Relaxed crystal structures

Al2AsP (P-4m2), relaxed in r2SCANh:
{"group": "P-4m2", "cell": {"a": 3.937, "c": 5.569}, "sites": [["Al", "2g", 0, 0.5, 0.258], ["As", "1a", 0, 0, 0], ["P", "1c", 0.5, 0.5, 0.5]]}

Ga2Al2Sb3As (P-4m2), relaxed in r2SCANh:
{"group": "P-4m2", "cell": {"a": 4.263, "c": 11.977}, "sites": [["As", "1a", 0, 0, 0], ["Al", "2g", 0, 0.5, 0.1118], ["Sb", "2f", 0.5, 0.5, 0.2422], ["Ga", "2g", 0, 0.5, 0.6288], ["Sb", "1d", 0, 0, 0.5]]}

AlGe2As (Pmn21), relaxed in r2SCANh:
{"group": "Pmn2_1", "cell": {"a": 4.008, "b": 16.066, "c": 5.667}, "sites": [["Al", "2a", 0, 0.0633, 0.0091], ["Al", "2a", 0, 0.8117, 0], ["As", "2a", 0, 0.1873, 0.7528], ["As", "2a", 0, 0.9389, 0.7579], ["Ge", "2a", 0, 0.3161, -0.011], ["Ge", "2a", 0, 0.5616, -0.024], ["Ge", "2a", 0, 0.4372, 0.7255], ["Ge", "2a", 0, 0.6887, 0.7378]]}

Ga2Al2Sb3As (C2), relaxed in r2SCANh:
{"group": "C2", "cell": {"a": 13.458, "b": 6.018, "c": 6.025, "beta": 116.66}, "sites": [["As", "2a", 0, 0, 0], ["Sb", "2b", 0, 0.5045, 0.5], ["Sb", "4c", 0.25, 0.5021, 0.2504], ["Al", "4c", 0.1196, 0.2384, 0.8832], ["Ga", "4c", 0.1213, 0.7644, 0.3591]]}

LiAlAs2 (Pca21), relaxed in r2SCANh:
{"group": "Pca2_1", "cell": {"a": 7.552, "b": 5.527, "c": 7.447}, "sites": [["Al", "4a", 0.0773, 0.2447, 0.861], ["Li", "4a", 0.8378, 0.2845, 0.1487], ["As", "4a", 0.0376, 0.9006, 0.0694], ["As", "4a", 0.8907, 0.6148, 0.8739]]}

LiAlAs2 (Pca21), relaxed in r2SCANh:
{"group": "Pca2_1", "cell": {"a": 7.727, "b": 7.624, "c": 5.544}, "sites": [["Al", "4a", 0.8776, 0.8728, 0.47], ["Li", "4a", 0.1526, 0.6145, 0.5257], ["As", "4a", 0.0898, 0.8262, 0.135], ["As", "4a", 0.8868, 0.6999, 0.8455]]}

LiAlAs2 (P-421m), relaxed in r2SCANh:
{"group": "P-42_1m", "cell": {"a": 5.317, "c": 6.428}, "sites": [["Al", "2a", 0, 0, 0], ["Li", "2b", 0, 0, 0.5], ["As", "4e", 0.162, 0.662, 0.2261]]}

CuAlAs2 (P-421m), relaxed in r2SCANh:
{"group": "P-42_1m", "cell": {"a": 5.415, "c": 5.51}, "sites": [["Al", "2a", 0, 0, 0], ["Cu", "2b", 0, 0, 0.5], ["As", "4e", 0.158, 0.658, 0.2558]]}

Ga5Al5Sb8As2 (P2), relaxed in r2SCANh:
{"group": "P2", "cell": {"a": 9.557, "b": 6.045, "c": 9.549, "beta": 89.99}, "sites": [["As", "1a", 0, 0, 0], ["As", "1d", 0.5, 0.4981, 0.5], ["Sb", "2e", 0.2037, 0.002, 0.3999], ["Sb", "2e", 0.3991, 0.0019, 0.796], ["Sb", "2e", 0.7047, 0.5034, 0.8998], ["Sb", "2e", 0.8994, 0.5029, 0.297], ["Al", "2e", 0.0942, 0.2353, 0.1903], ["Al", "2e", 0.5943, 0.7346, 0.6895], ["Al", "1c", 0.5, 0.2534, 0], ["Ga", "2e", 0.1913, 0.7672, 0.9038], ["Ga", "2e", 0.6923, 0.2666, 0.4045], ["Ga", "1b", 0, 0.7531, 0.5]]}

InGa4Al5Sb8As2 (P2), relaxed in r2SCANh:
{"group": "P2", "cell": {"a": 9.618, "b": 6.074, "c": 9.621, "beta": 89.77}, "sites": [["As", "1a", 0, 0, 0], ["As", "1d", 0.5, 0.5099, 0.5], ["Sb", "2e", 0.213, 0.0213, 0.3951], ["Sb", "2e", 0.399, 0.0058, 0.7971], ["Sb", "2e", 0.7037, 0.5098, 0.899], ["Sb", "2e", 0.8943, 0.496, 0.2879], ["Al", "2e", 0.095, 0.2396, 0.1861], ["Al", "2e", 0.5933, 0.741, 0.6906], ["Al", "1c", 0.5, 0.2582, 0], ["Ga", "2e", 0.1928, 0.7712, 0.9057], ["Ga", "2e", 0.6875, 0.2727, 0.4031], ["In", "1b", 0, 0.7583, 0.5]]}

AlGe2As (Pmm2), relaxed in r2SCAN:
{"group": "Pmm2", "cell": {"a": 4.015, "b": 20.11, "c": 5.685}, "sites": [["Al", "1a", 0, 0, 0.01], ["As", "1c", 0.5, 0, 0.2596], ["Al", "2h", 0.5, 0.1, 0.5112], ["As", "2g", 0, 0.0993, 0.7601], ["Al", "2g", 0, 0.2006, 0.0027], ["As", "2h", 0.5, 0.1995, 0.2552], ["Ge", "2h", 0.5, 0.303, 0.492], ["Ge", "2g", 0, 0.2987, 0.7408], ["Ge", "2g", 0, 0.4003, 0.978], ["Ge", "2h", 0.5, 0.4002, 0.2279], ["Ge", "1d", 0.5, 0.5, 0.4805], ["Ge", "1b", 0, 0.5, 0.7303]]}

In3Ga2Al5Sb8As2 (P1), relaxed in r2SCAN:
{"group": "P1", "cell": {"a": 9.783, "b": 6.185, "c": 9.739, "alpha": 90.01, "beta": 90.06, "gamma": 90.1}, "sites": [["As", "1a", 0, 0.02, 0], ["As", "1a", 0.4891, 0.5071, 0.5047], ["Sb", "1a", 0.2013, -0.008, 0.4001], ["Sb", "1a", 0.8009, 0.9721, 0.6085], ["Sb", "1a", 0.4071, 0.0064, 0.7903], ["Sb", "1a", 0.5851, -0.0078, 0.2007], ["Sb", "1a", 0.6968, 0.4791, 0.8909], ["Sb", "1a", 0.3008, 0.484, 0.1076], ["Sb", "1a", 0.9111, 0.4954, 0.3005], ["Sb", "1a", 0.0957, 0.4816, 0.696], ["Al", "1a", 0.0978, 0.2292, 0.1936], ["Al", "1a", 0.9023, 0.2272, 0.8062], ["Al", "1a", 0.5918, 0.7264, 0.6919], ["Al", "1a", 0.3988, 0.728, 0.3119], ["Al", "1a", 0.3069, 0.2606, 0.592], ["In", "1a", 0.193, 0.7598, 0.9032], ["In", "1a", 0.8055, 0.7593, 0.092], ["In", "1a", 0.6908, 0.2576, 0.4097], ["Ga", "1a", 0.4973, 0.2429, -0.0012], ["Ga", "1a", 0.0035, 0.7427, 0.5015]]}

Ga5Al5BiSb7As2 (P1), relaxed in r2SCAN:
{"group": "P1", "cell": {"a": 9.609, "b": 6.076, "c": 9.6, "alpha": 89.98, "beta": 89.95, "gamma": 89.99}, "sites": [["As", "1a", 0, 0, 0], ["As", "1a", 0.4966, 0.4983, 0.4984], ["Sb", "1a", 0.2012, 0.0018, 0.3993], ["Sb", "1a", 0.7942, 0.0022, 0.5978], ["Sb", "1a", 0.3948, 0.0017, 0.7948], ["Sb", "1a", 0.5984, 0.002, 0.2055], ["Bi", "1a", 0.7021, 0.5033, 0.8988], ["Sb", "1a", 0.2926, 0.5031, 0.1004], ["Sb", "1a", 0.8975, 0.503, 0.2967], ["Sb", "1a", 0.0983, 0.5024, 0.7018], ["Al", "1a", 0.0921, 0.2358, 0.19], ["Al", "1a", 0.907, 0.2293, 0.8075], ["Al", "1a", 0.5895, 0.7391, 0.6847], ["Al", "1a", 0.4029, 0.7343, 0.3098], ["Al", "1a", 0.4939, 0.2476, 0.0013], ["Ga", "1a", 0.189, 0.7643, 0.9031], ["Ga", "1a", 0.8085, 0.7726, 0.099], ["Ga", "1a", 0.6898, 0.2693, 0.4039], ["Ga", "1a", 0.3048, 0.2673, 0.5945], ["Ga", "1a", -0.0023, 0.7522, 0.4991]]}

Ga4Al6BiSb7As2 (P1), relaxed in r2SCANh:
{"group": "P1", "cell": {"a": 9.588, "b": 6.063, "c": 9.578, "alpha": 90.01, "beta": 89.93, "gamma": 90.01}, "sites": [["As", "1a", 0, 0, 0], ["As", "1a", 0.4965, 0.5002, 0.4982], ["Sb", "1a", 0.2018, 0.0012, 0.3986], ["Sb", "1a", 0.7954, 0.0008, 0.5973], ["Sb", "1a", 0.3958, 0.0032, 0.7945], ["Sb", "1a", 0.5984, 0.0023, 0.2035], ["Bi", "1a", 0.7023, 0.5018, 0.8979], ["Sb", "1a", 0.2947, 0.5003, 0.0997], ["Sb", "1a", 0.8982, 0.5036, 0.2957], ["Sb", "1a", 0.0989, 0.5016, 0.7011], ["Al", "1a", 0.0929, 0.236, 0.1899], ["Al", "1a", 0.9076, 0.2283, 0.8068], ["Al", "1a", 0.5902, 0.74, 0.6851], ["Al", "1a", 0.4034, 0.734, 0.3083], ["Ga", "1a", 0.4952, 0.2465, 0.0003], ["Al", "1a", 0.189, 0.7652, 0.904], ["Ga", "1a", 0.8081, 0.7719, 0.0979], ["Al", "1a", 0.6888, 0.2704, 0.404], ["Ga", "1a", 0.3054, 0.267, 0.5939], ["Ga", "1a", 0.9988, 0.7511, 0.4984]]}

Ga2Al3BiSb3As (P1), relaxed in r2SCAN:
{"group": "P1", "cell": {"a": 7.468, "b": 6.099, "c": 7.461, "alpha": 65.89, "beta": 80.46, "gamma": 65.88}, "sites": [["As", "1a", 0, 0, 0], ["Bi", "1a", 0.6017, 0.6005, 0.199], ["Sb", "1a", 0.3941, 0.401, 0.8061], ["Sb", "1a", 0.1937, 0.2042, 0.402], ["Sb", "1a", 0.8041, 0.7973, 0.6071], ["Al", "1a", 0.2779, 0.0522, 0.0973], ["Al", "1a", 0.7155, 0.4208, 0.9014], ["Al", "1a", 0.9081, 0.6754, 0.2896], ["Ga", "1a", 0.0957, 0.8605, 0.7148], ["Ga", "1a", 0.4969, 0.2432, 0.5085]]}

Ga4Al5BiSb6As2 (P1), relaxed in r2SCAN:
{"group": "P1", "cell": {"a": 7.429, "b": 6.063, "c": 12.882, "alpha": 90.02, "beta": 106.82, "gamma": 65.92}, "sites": [["As", "1a", 0, 0, 0], ["Bi", "1a", 0.6637, 0.6674, 0.1101], ["Sb", "1a", 0.3323, 0.3315, 0.2245], ["Sb", "1a", 0.0002, -0.0016, 0.3365], ["As", "1a", 0.6601, 0.6684, 0.4431], ["Sb", "1a", 0.3345, 0.3319, 0.5558], ["Sb", "1a", -0.0088, 0.0031, 0.6631], ["Sb", "1a", 0.6708, 0.6616, 0.7805], ["Sb", "1a", 0.3259, 0.3356, 0.888], ["Al", "1a", 0.0015, 0.2287, 0.1608], ["Ga", "1a", 0.6682, 0.9065, 0.2881], ["Ga", "1a", 0.3442, 0.586, 0.3927], ["Al", "1a", 0.9806, 0.279, 0.4965], ["Al", "1a", 0.6634, 0.8971, 0.603], ["Ga", "1a", 0.3302, 0.5871, 0.7219], ["Ga", "1a", -0.0014, 0.2318, 0.8391], ["Al", "1a", 0.6805, 0.9314, 0.9449], ["Al", "1a", 0.3092, 0.6, 0.0519]]}

Ga4Al5BiSb6As2 (P1), relaxed in r2SCANh:
{"group": "P1", "cell": {"a": 7.414, "b": 6.054, "c": 12.832, "alpha": 89.99, "beta": 106.81, "gamma": 65.89}, "sites": [["As", "1a", 0, 0, 0], ["Sb", "1a", 0.6619, 0.6694, 0.1084], ["Sb", "1a", 0.3323, 0.3317, 0.2219], ["Bi", "1a", -0.0015, 0.9994, 0.3345], ["As", "1a", 0.66, 0.6686, 0.4429], ["Sb", "1a", 0.3357, 0.331, 0.5566], ["Sb", "1a", 0.9921, 0.0022, 0.6642], ["Sb", "1a", 0.6715, 0.6617, 0.7815], ["Sb", "1a", 0.3267, 0.3351, 0.8888], ["Al", "1a", 0.9948, 0.2429, 0.1557], ["Ga", "1a", 0.6618, 0.9005, 0.2832], ["Ga", "1a", 0.3501, 0.5775, 0.3929], ["Al", "1a", 0.9809, 0.2819, 0.4993], ["Al", "1a", 0.6637, 0.8974, 0.6034], ["Ga", "1a", 0.3318, 0.5863, 0.7227], ["Ga", "1a", 0.9983, 0.232, 0.8397], ["Al", "1a", 0.6805, 0.9288, 0.9475], ["Al", "1a", 0.3153, 0.6033, 0.052]]}
